Crystal record: AgCdGaTeSe2 (Cc)

This crystal was built from AgCdGaTe3 (Cm; itself a constructed crystal) by rearranging the Ag and Cd atoms into a pattern of space group Cc, then replacing 66.7% of the Te by Se in an ordered pattern.

Method
HSE06: hybrid DFT (VASP), gave the structure
r2SCAN: meta-GGA DFT (VASP), relaxed for itself
PET-OMat-S: machine-learned potential, relaxed for itself

Computing times, on virtual CPUs of a shared Intel Xeon server
Method | k-points | One run
HSE06 (VASP) | 2×2×2 | 5.7 min on 16 CPUs
r2SCAN (VASP) | 5×5×4 | 2.7 min on 8 CPUs
mTASK (VASP) | 5×5×4 | 19 min on 4 CPUs
PET-OMat-S | n/a | under 1 s on 1 CPU
One run is the wall time to compute the 12-atom cell from scratch, at fixed geometry with those k-points, plus any analysis of its bands, orbitals and charges, which differs between methods. Semilocal runs correct the energies, forces and stresses of HSE06 (VASP) for a coarse k-mesh, and a single run's time leaves them out.

Spin-orbit coupling is left out of the properties listed below, though the crystal holds Te. The HSE06 k-mesh is coarse, which can put its gap about 0.05 eV off.

Properties
Method | Band gap (eV) | Formation energy (eV/atom) | Volume per atom (Å³) | Bulk modulus (GPa)
HSE06 | 0.61 | −0.542 | 28.21 | n/a
r2SCAN | 0.10 | −0.506 | 28.06 | n/a
PET-OMat-S | n/a | −0.425 | 29.12 | 43

In HSE06 the valence edge is mainly Te p and Se p.

Stability
At 0 K, PET-OMat-S finds no imaginary vibration at the zone centre. Its HSE06 energy of mixing from AgCdGaTe3 and AgCdGaSe3 in the Cc structure is +17 meV/atom.

Structure
The crystal is monoclinic (Cc). Its primitive cell in extended XYZ format, in Å:
12
Lattice="-4.4998 -2.1132 -5.5844 -7.1716 2.1132 0.0445 2.6634 4.1985 -5.6114" pbc="T T T"
Ga -5.026 4.216 -9.127
Ga -0.657 2.117 -3.616
Ag 2.512 4.109 -5.522
Ag -8.216 2.01 -7.176
Cd -4.477 2.173 -5.545
Cd -3.78 0.074 -1.776
Se -7.085 2.117 -4.793
Se -0.05 4.217 -4.892
Se -3.788 4.247 -7.069
Se -3.035 2.148 -3.274
Te -3.815 -0.071 -7.02
Te -7.564 4.141 -8.789